Relaxed structures from a DFT study of acetic acid adsorbed on bare NiAl(110)

They can include metastable forms and reference structures, such as a clean host or a free molecule. Learned potentials proposed many of the starting structures, and made any amorphous part.

A slab (Al32C2H4Ni32O2), relaxed in r2SCAN+rVV10 with the first 32 atoms held:
72
Lattice="11.4299 0 0 -5.7149 8.0822 0 0 0 27" pbc="T T F"
Al 1.429 0 5
Al 4.286 0 5
Al 7.144 0 5
Al 10.001 0 5
Ni 0 2.021 5
Ni 2.857 2.021 5
Ni 5.715 2.021 5
Ni 8.572 2.021 5
Al -1.429 4.041 5
Al 1.429 4.041 5
Al 4.286 4.041 5
Al 7.144 4.041 5
Ni -2.857 6.062 5
Ni 0 6.062 5
Ni 2.857 6.062 5
Ni 5.715 6.062 5
Ni 0 0 7.021
Ni 2.857 0 7.021
Ni 5.715 0 7.021
Ni 8.572 0 7.021
Al -1.429 2.021 7.021
Al 1.429 2.021 7.021
Al 4.286 2.021 7.021
Al 7.144 2.021 7.021
Ni -2.857 4.041 7.021
Ni 0 4.041 7.021
Ni 2.857 4.041 7.021
Ni 5.715 4.041 7.021
Al -4.286 6.062 7.021
Al -1.429 6.062 7.021
Al 1.429 6.062 7.021
Al 4.286 6.062 7.021
Al 1.423 0.003 9.033
Al 7.152 0.002 9.027
Ni -0.002 2.02 9.009
Ni 5.696 2.016 9.041
Ni 8.573 2.021 9.012
Al -1.429 4.042 9.04
Al 1.426 4.038 9.03
Al 4.286 4.044 9.042
Al 7.145 4.037 9.034
Ni -2.861 6.058 9.009
Ni 0.004 6.063 9.009
Ni 2.855 6.064 9.011
Ni 5.716 6.061 9.009
Al -1.432 8.077 9.04
Al 4.285 8.08 9.043
Ni 2.878 2.019 9.054
Ni -2.856 4.044 10.945
Ni 0 4.041 10.94
Ni 2.845 4.038 10.925
Ni 5.721 4.037 10.929
Ni -2.871 8.077 10.926
Ni 0.016 8.077 10.925
Ni 2.856 8.076 10.947
Ni 5.713 8.075 10.947
Al 1.41 2.018 11.122
Al 7.153 2.018 11.116
Al 10 2.018 11.133
Al -1.424 6.069 11.133
Al 1.424 6.059 11.137
Al 4.284 6.051 11.136
Al 7.142 6.058 11.137
Al 4.294 2.016 11.348
H 5.696 0.24 13.093
O 4.16 2.019 13.271
O 5.458 0.366 14.069
C 4.577 1.313 14.205
H 3.045 1.042 15.6
C 4.04 1.493 15.578
H 3.923 2.555 15.787
H 4.67 1.007 16.318

A slab (Al32C2H4Ni32O2), relaxed in r2SCAN+rVV10 with the first 32 atoms held:
72
Lattice="11.4299 0 0 -5.7149 8.0822 0 0 0 27" pbc="T T F"
Al 1.429 0 5
Al 4.286 0 5
Al 7.144 0 5
Al 10.001 0 5
Ni 0 2.021 5
Ni 2.857 2.021 5
Ni 5.715 2.021 5
Ni 8.572 2.021 5
Al -1.429 4.041 5
Al 1.429 4.041 5
Al 4.286 4.041 5
Al 7.144 4.041 5
Ni -2.857 6.062 5
Ni 0 6.062 5
Ni 2.857 6.062 5
Ni 5.715 6.062 5
Ni 0 0 7.021
Ni 2.857 0 7.021
Ni 5.715 0 7.021
Ni 8.572 0 7.021
Al -1.429 2.021 7.021
Al 1.429 2.021 7.021
Al 4.286 2.021 7.021
Al 7.144 2.021 7.021
Ni -2.857 4.041 7.021
Ni 0 4.041 7.021
Ni 2.857 4.041 7.021
Ni 5.715 4.041 7.021
Al -4.286 6.062 7.021
Al -1.429 6.062 7.021
Al 1.429 6.062 7.021
Al 4.286 6.062 7.021
Al 1.426 0.004 9.032
Al 7.146 0.004 9.032
Al 10.001 0 9.04
Ni -0.001 2.021 9.01
Ni 5.694 2.026 9.041
Ni 8.573 2.022 9.012
Al -1.427 4.044 9.043
Al 1.425 4.04 9.034
Al 4.281 4.047 9.038
Al 7.152 4.039 9.028
Ni -2.858 6.06 9.009
Ni 0.003 6.062 9.011
Ni 2.853 6.066 9.012
Ni 5.718 6.061 9.006
Al -1.428 8.08 9.043
Ni 2.878 2.022 9.053
Ni -0.001 0 10.941
Ni 2.846 0.002 10.925
Ni 5.725 0.004 10.928
Ni -2.857 4.049 10.947
Ni 0 4.048 10.946
Ni 2.848 4.044 10.929
Ni 5.725 4.047 10.925
Ni 2.859 8.081 10.944
Al -1.428 2.023 11.133
Al 1.413 2.025 11.125
Al 7.155 2.023 11.112
Al -1.427 6.073 11.137
Al 1.428 6.064 11.141
Al 4.289 6.055 11.133
Al 7.14 6.064 11.134
Al 4.293 2.026 11.355
H 5.658 3.827 13.085
O 4.202 1.981 13.283
O 5.486 3.652 14.067
C 4.672 2.649 14.219
C 4.335 2.328 15.632
H 3.523 1.61 15.667
H 5.22 1.907 16.113
H 4.076 3.241 16.166

A slab (Al32C2H4Ni32O2), relaxed in r2SCAN+rVV10 with the first 32 atoms held:
72
Lattice="11.4299 0 0 -5.7149 8.0822 0 0 0 27" pbc="T T F"
Al 1.429 0 5
Al 4.286 0 5
Al 7.144 0 5
Al 10.001 0 5
Ni 0 2.021 5
Ni 2.857 2.021 5
Ni 5.715 2.021 5
Ni 8.572 2.021 5
Al -1.429 4.041 5
Al 1.429 4.041 5
Al 4.286 4.041 5
Al 7.144 4.041 5
Ni -2.857 6.062 5
Ni 0 6.062 5
Ni 2.857 6.062 5
Ni 5.715 6.062 5
Ni 0 0 7.021
Ni 2.857 0 7.021
Ni 5.715 0 7.021
Ni 8.572 0 7.021
Al -1.429 2.021 7.021
Al 1.429 2.021 7.021
Al 4.286 2.021 7.021
Al 7.144 2.021 7.021
Ni -2.857 4.041 7.021
Ni 0 4.041 7.021
Ni 2.857 4.041 7.021
Ni 5.715 4.041 7.021
Al -4.286 6.062 7.021
Al -1.429 6.062 7.021
Al 1.429 6.062 7.021
Al 4.286 6.062 7.021
Al 9.999 0.002 9.019
Ni 0.012 2.016 8.998
Ni 2.855 2.017 8.998
Ni 5.708 2.018 8.998
Ni 8.569 2.041 9.03
Al 1.447 4.037 9.009
Al 4.268 4.036 9.01
Ni 5.715 6.047 9.043
Ni 2.86 6.067 9.002
Al -4.294 8.075 9.023
Al -1.423 8.078 9.031
Al 1.436 8.078 9.018
Al -1.434 4.041 9.075
Al 7.145 4.043 9.056
Ni -0.005 6.045 9.054
Ni -2.853 6.054 9.14
Ni 5.751 0.006 10.915
Ni 8.578 0.003 10.929
Ni 0.111 4.013 10.9
Ni 2.862 4.019 10.935
Ni 5.625 4.003 10.898
Ni -2.872 8.081 10.892
Ni 5.694 8.075 10.918
Al -1.397 1.996 11.105
Al 4.27 1.982 11.141
Al 7.12 1.995 11.116
Ni 8.547 3.933 11.052
Al 1.471 6.065 11.129
Al 4.258 6.061 11.13
Al 1.437 1.985 11.15
Al -1.35 6.109 11.238
Al 7.078 6.061 11.215
C -2.729 4.714 12.86
O -1.696 5.577 12.924
O 7.388 5.655 13.017
H -3.77 6.388 13.594
H -1.958 3.121 14.035
H 7.698 3.234 14.067
C 8.624 3.807 14.059
H -2.736 4.41 14.972

A slab (Al32C2H4Ni32O2), relaxed in r2SCAN+rVV10 with the first 32 atoms held:
72
Lattice="11.4299 0 0 -5.7149 8.0822 0 0 0 27" pbc="T T F"
Al 1.429 0 5
Al 4.286 0 5
Al 7.144 0 5
Al 10.001 0 5
Ni 0 2.021 5
Ni 2.857 2.021 5
Ni 5.715 2.021 5
Ni 8.572 2.021 5
Al -1.429 4.041 5
Al 1.429 4.041 5
Al 4.286 4.041 5
Al 7.144 4.041 5
Ni -2.857 6.062 5
Ni 0 6.062 5
Ni 2.857 6.062 5
Ni 5.715 6.062 5
Ni 0 0 7.021
Ni 2.857 0 7.021
Ni 5.715 0 7.021
Ni 8.572 0 7.021
Al -1.429 2.021 7.021
Al 1.429 2.021 7.021
Al 4.286 2.021 7.021
Al 7.144 2.021 7.021
Ni -2.857 4.041 7.021
Ni 0 4.041 7.021
Ni 2.857 4.041 7.021
Ni 5.715 4.041 7.021
Al -4.286 6.062 7.021
Al -1.429 6.062 7.021
Al 1.429 6.062 7.021
Al 4.286 6.062 7.021
Al 4.287 0.001 9.04
Al 10.001 0.003 9.042
Ni 0.002 2.021 9.009
Ni 2.854 2.018 9.009
Ni 5.718 2.023 9.008
Ni 8.57 2.023 9.011
Al -1.429 4.04 9.043
Al 1.425 4.044 9.034
Al 4.283 4.037 9.039
Al 7.152 4.044 9.027
Ni -2.856 6.062 9.012
Ni -0.001 6.062 9.009
Ni 5.695 6.057 9.041
Al -4.284 8.078 9.033
Al 1.425 8.079 9.03
Ni 2.878 6.061 9.053
Ni 2.86 0.003 10.944
Ni 5.715 0 10.94
Ni -0.001 4.035 10.947
Ni 2.847 4.039 10.928
Ni 5.728 4.037 10.926
Ni 8.572 4.035 10.946
Ni -5.708 8.08 10.928
Ni 2.845 8.081 10.924
Al 1.429 2.019 11.137
Al 4.291 2.029 11.134
Al 7.139 2.019 11.137
Al 10 2.01 11.137
Al -4.275 6.059 11.113
Al -1.429 6.06 11.133
Al 1.411 6.06 11.123
Al 4.293 6.059 11.351
H 5.662 4.259 13.092
O 4.184 6.089 13.274
O 5.459 4.418 14.071
C 4.621 5.401 14.212
C 4.165 5.656 15.604
H 3.199 5.16 15.729
H 4.012 6.722 15.748
H 4.865 5.249 16.327

A slab (Al32C2H4Ni32O2), relaxed in r2SCAN+rVV10 with the first 32 atoms held:
72
Lattice="11.4299 0 0 -5.7149 8.0822 0 0 0 27" pbc="T T F"
Al 1.429 0 5
Al 4.286 0 5
Al 7.144 0 5
Al 10.001 0 5
Ni 0 2.021 5
Ni 2.857 2.021 5
Ni 5.715 2.021 5
Ni 8.572 2.021 5
Al -1.429 4.041 5
Al 1.429 4.041 5
Al 4.286 4.041 5
Al 7.144 4.041 5
Ni -2.857 6.062 5
Ni 0 6.062 5
Ni 2.857 6.062 5
Ni 5.715 6.062 5
Ni 0 0 7.021
Ni 2.857 0 7.021
Ni 5.715 0 7.021
Ni 8.572 0 7.021
Al -1.429 2.021 7.021
Al 1.429 2.021 7.021
Al 4.286 2.021 7.021
Al 7.144 2.021 7.021
Ni -2.857 4.041 7.021
Ni 0 4.041 7.021
Ni 2.857 4.041 7.021
Ni 5.715 4.041 7.021
Al -4.286 6.062 7.021
Al -1.429 6.062 7.021
Al 1.429 6.062 7.021
Al 4.286 6.062 7.021
Al 1.459 0.001 8.995
Ni -0.003 2.007 8.988
Ni 2.866 2.047 9.048
Ni 5.724 2.015 9.008
Ni 8.564 1.984 9.039
Al -1.461 4.023 9.003
Al 4.292 4.035 9.042
Al 7.153 4.028 9.021
Ni -0.011 6.036 9.042
Ni -2.858 6.056 9.006
Al -1.433 8.078 9.012
Al 1.433 4.035 9.053
Ni 2.848 6.034 9.149
Ni 5.717 6.064 9.06
Al 1.43 8.065 9.057
Al 4.278 8.057 9.053
Ni 0.132 0.009 10.873
Ni -0.102 4.012 10.878
Ni 5.772 4.001 10.932
Ni 8.56 4.004 10.944
Ni -2.848 8.073 10.933
Ni -0.062 8.065 10.928
Ni 8.556 0.019 10.996
Al -1.418 2.017 11.092
Al 1.414 1.997 11.103
Al 4.32 1.983 11.115
Ni 2.863 3.939 11.07
Al -4.251 6.032 11.14
Al -1.478 6.046 11.136
Al 7.132 1.98 11.15
Al 4.346 5.958 11.175
Al 1.313 6.087 11.186
O 3.875 7.099 12.49
C 2.381 4.44 12.784
O 1.666 5.506 12.943
H 3.31 6.846 13.229
H 3.047 2.745 13.941
C 2.799 3.797 14.069
H 3.707 4.308 14.414
H 2.026 3.931 14.828

A slab (Al32C2H4Ni32O2), relaxed in rev-vdW-DF2 with the first 32 atoms held:
72
Lattice="11.5225 0 0 -5.7612 8.1476 0 0 0 27.2187" pbc="T T F"
Al 1.441 0 5.04
Al 4.321 0 5.04
Al 7.202 0 5.04
Al 10.082 0 5.04
Ni 0 2.037 5.04
Ni 2.88 2.037 5.04
Ni 5.761 2.037 5.04
Ni 8.641 2.037 5.04
Al -1.441 4.074 5.04
Al 1.441 4.074 5.04
Al 4.321 4.074 5.04
Al 7.202 4.074 5.04
Ni -2.88 6.111 5.04
Ni 0 6.111 5.04
Ni 2.88 6.111 5.04
Ni 5.761 6.111 5.04
Ni 0 0 7.078
Ni 2.88 0 7.078
Ni 5.761 0 7.078
Ni 8.641 0 7.078
Al -1.441 2.037 7.078
Al 1.441 2.037 7.078
Al 4.321 2.037 7.078
Al 7.202 2.037 7.078
Ni -2.88 4.074 7.078
Ni 0 4.074 7.078
Ni 2.88 4.074 7.078
Ni 5.761 4.074 7.078
Al -4.321 6.111 7.078
Al -1.441 6.111 7.078
Al 1.441 6.111 7.078
Al 4.321 6.111 7.078
Al 4.321 0.002 9.116
Al 10.082 0.001 9.116
Ni 0.001 2.036 9.079
Ni 2.878 2.035 9.078
Ni 5.764 2.041 9.078
Ni 8.64 2.039 9.081
Al -1.441 4.072 9.119
Al 1.434 4.077 9.109
Al 4.318 4.072 9.114
Al 7.21 4.076 9.103
Ni -2.88 6.111 9.082
Ni -0.002 6.111 9.079
Ni 2.898 6.11 9.119
Ni 5.745 6.106 9.107
Al -4.318 8.144 9.11
Al 1.436 8.145 9.106
Ni 2.883 0.003 11.038
Ni 5.761 0 11.034
Ni 8.632 0 11.015
Ni -0.001 4.068 11.042
Ni 2.871 4.071 11.019
Ni 5.773 4.071 11.02
Ni 8.641 4.069 11.041
Ni -5.759 8.145 11.021
Al 1.44 2.035 11.236
Al 4.325 2.045 11.233
Al 7.197 2.035 11.235
Al 10.08 2.027 11.239
Al -4.314 6.109 11.214
Al -1.441 6.109 11.234
Al 1.426 6.11 11.223
Al 4.327 6.11 11.448
H 5.693 4.29 13.177
O 4.19 6.119 13.391
O 5.469 4.423 14.172
C 4.609 5.397 14.324
C 4.098 5.592 15.713
H 3.122 5.085 15.783
H 3.934 6.659 15.899
H 4.778 5.155 16.451

A slab (Al32C2H4Ni32O2), relaxed in vdW-DF2 with the first 32 atoms held:
72
Lattice="11.7522 0 0 -5.8761 8.3101 0 0 0 27.7614" pbc="T T F"
Al 1.469 0 5.141
Al 4.407 0 5.141
Al 7.346 0 5.141
Al 10.283 0 5.141
Ni 0 2.078 5.141
Ni 2.938 2.078 5.141
Ni 5.876 2.078 5.141
Ni 8.814 2.078 5.141
Al -1.469 4.155 5.141
Al 1.469 4.155 5.141
Al 4.407 4.155 5.141
Al 7.346 4.155 5.141
Ni -2.938 6.233 5.141
Ni 0 6.233 5.141
Ni 2.938 6.233 5.141
Ni 5.876 6.233 5.141
Ni 0 0 7.219
Ni 2.938 0 7.219
Ni 5.876 0 7.219
Ni 8.814 0 7.219
Al -1.469 2.078 7.219
Al 1.469 2.078 7.219
Al 4.407 2.078 7.219
Al 7.346 2.078 7.219
Ni -2.938 4.155 7.219
Ni 0 4.155 7.219
Ni 2.938 4.155 7.219
Ni 5.876 4.155 7.219
Al -4.407 6.233 7.219
Al -1.469 6.233 7.219
Al 1.469 6.233 7.219
Al 4.407 6.233 7.219
Ni 0 2.077 9.25
Ni 2.936 2.077 9.249
Ni 5.878 2.081 9.249
Al 4.408 0 9.309
Al 10.283 0 9.305
Ni 8.813 2.079 9.252
Al -1.47 4.154 9.313
Al 1.465 4.157 9.305
Al 4.407 4.155 9.307
Al 7.351 4.156 9.301
Ni -2.939 6.233 9.254
Ni 0 6.232 9.251
Ni 2.951 6.231 9.275
Ni 5.865 6.228 9.266
Al -4.406 8.308 9.306
Al 1.466 8.308 9.301
Ni 2.94 0.004 11.278
Ni 0 4.149 11.282
Ni 2.94 4.158 11.26
Ni 5.878 4.156 11.271
Ni 8.813 4.151 11.281
Ni 0.001 8.309 11.274
Ni 2.941 8.306 11.255
Ni 5.866 8.304 11.262
Al -4.404 6.234 11.439
Al 1.468 2.076 11.465
Al 4.411 2.082 11.464
Al 7.342 2.074 11.462
Al 10.282 2.071 11.474
Al -1.469 6.231 11.468
Al 1.461 6.232 11.453
Al 4.41 6.238 11.725
H 5.793 4.377 13.563
O 4.299 6.241 13.729
O 5.571 4.532 14.537
C 4.715 5.537 14.675
C 4.226 5.758 16.08
H 3.288 5.207 16.2
H 4.019 6.815 16.234
H 4.943 5.387 16.809

A slab (Al32C2H4Ni32O2), relaxed in rev-vdW-DF2 with the first 32 atoms held:
72
Lattice="11.5225 0 0 -5.7612 8.1476 0 0 0 27.2187" pbc="T T F"
Al 1.441 0 5.04
Al 4.321 0 5.04
Al 7.202 0 5.04
Al 10.082 0 5.04
Ni 0 2.037 5.04
Ni 2.88 2.037 5.04
Ni 5.761 2.037 5.04
Ni 8.641 2.037 5.04
Al -1.441 4.074 5.04
Al 1.441 4.074 5.04
Al 4.321 4.074 5.04
Al 7.202 4.074 5.04
Ni -2.88 6.111 5.04
Ni 0 6.111 5.04
Ni 2.88 6.111 5.04
Ni 5.761 6.111 5.04
Ni 0 0 7.078
Ni 2.88 0 7.078
Ni 5.761 0 7.078
Ni 8.641 0 7.078
Al -1.441 2.037 7.078
Al 1.441 2.037 7.078
Al 4.321 2.037 7.078
Al 7.202 2.037 7.078
Ni -2.88 4.074 7.078
Ni 0 4.074 7.078
Ni 2.88 4.074 7.078
Ni 5.761 4.074 7.078
Al -4.321 6.111 7.078
Al -1.441 6.111 7.078
Al 1.441 6.111 7.078
Al 4.321 6.111 7.078
Al 1.478 0.002 9.062
Ni -0.004 2.023 9.056
Ni 5.77 2.033 9.076
Ni 8.63 1.999 9.108
Ni 2.895 2.069 9.121
Al -1.478 4.053 9.072
Al 1.446 4.067 9.132
Al 4.327 4.071 9.115
Al 7.21 4.063 9.096
Ni -2.879 6.106 9.075
Ni -0.012 6.079 9.11
Ni 5.764 6.117 9.132
Al -1.441 8.143 9.087
Al 1.436 8.13 9.124
Al 4.309 8.121 9.137
Ni 2.868 6.082 9.24
Ni 0.152 0.011 10.954
Ni -0.117 4.036 10.962
Ni 5.817 4.036 11.023
Ni 8.628 4.035 11.036
Ni -2.865 8.136 11.025
Ni -0.058 8.127 11.023
Ni 8.588 0.02 11.079
Al 1.427 2.016 11.196
Al 4.359 1.995 11.216
Al 10.088 2.018 11.192
Ni 2.899 3.962 11.161
Al -4.285 6.081 11.244
Al -1.488 6.092 11.24
Al 7.185 2.001 11.254
Al 4.384 6.016 11.276
Al 1.321 6.127 11.287
O 3.893 7.152 12.605
C 2.404 4.451 12.894
O 1.688 5.523 13.057
H 3.308 6.869 13.333
H 2.949 2.71 14.056
C 2.821 3.794 14.178
H 3.809 4.204 14.458
H 2.106 4.017 14.984

A slab (Al32C2H4Ni32O2), relaxed in vdW-DF2 with the first 32 atoms held:
72
Lattice="11.7522 0 0 -5.8761 8.3101 0 0 0 27.7614" pbc="T T F"
Al 1.469 0 5.141
Al 4.407 0 5.141
Al 7.346 0 5.141
Al 10.283 0 5.141
Ni 0 2.078 5.141
Ni 2.938 2.078 5.141
Ni 5.876 2.078 5.141
Ni 8.814 2.078 5.141
Al -1.469 4.155 5.141
Al 1.469 4.155 5.141
Al 4.407 4.155 5.141
Al 7.346 4.155 5.141
Ni -2.938 6.233 5.141
Ni 0 6.233 5.141
Ni 2.938 6.233 5.141
Ni 5.876 6.233 5.141
Ni 0 0 7.219
Ni 2.938 0 7.219
Ni 5.876 0 7.219
Ni 8.814 0 7.219
Al -1.469 2.078 7.219
Al 1.469 2.078 7.219
Al 4.407 2.078 7.219
Al 7.346 2.078 7.219
Ni -2.938 4.155 7.219
Ni 0 4.155 7.219
Ni 2.938 4.155 7.219
Ni 5.876 4.155 7.219
Al -4.407 6.233 7.219
Al -1.469 6.233 7.219
Al 1.469 6.233 7.219
Al 4.407 6.233 7.219
Al 1.515 0.002 9.242
Ni -0.006 2.062 9.223
Ni 5.891 2.072 9.246
Al -1.519 4.129 9.245
Ni -2.933 6.226 9.24
Ni 8.798 2.038 9.264
Ni 2.963 2.109 9.297
Al 4.411 4.149 9.308
Al 7.354 4.145 9.277
Ni -0.009 6.189 9.272
Ni 5.873 6.238 9.308
Al -1.464 8.299 9.274
Al 1.458 8.288 9.3
Al 4.389 8.277 9.346
Al 1.485 4.144 9.352
Ni 2.918 6.198 9.476
Ni 0.19 0.015 11.179
Ni -0.172 4.105 11.175
Ni 8.692 0.023 11.3
Ni 5.955 4.109 11.254
Ni 8.788 4.108 11.266
Ni -2.909 8.287 11.255
Ni -0.059 8.281 11.264
Al 4.47 2.011 11.449
Al 10.275 2.035 11.414
Al 1.453 2.051 11.412
Ni 3.009 3.972 11.438
Al 7.329 2.039 11.502
Al 4.5 6.107 11.505
Al -4.356 6.198 11.473
Al -1.525 6.207 11.475
Al 1.305 6.256 11.537
O 4.085 7.224 12.865
C 2.474 4.523 13.183
O 1.723 5.582 13.283
H 3.595 6.969 13.662
H 2.921 2.834 14.457
C 2.879 3.922 14.512
H 3.895 4.266 14.746
H 2.206 4.242 15.311
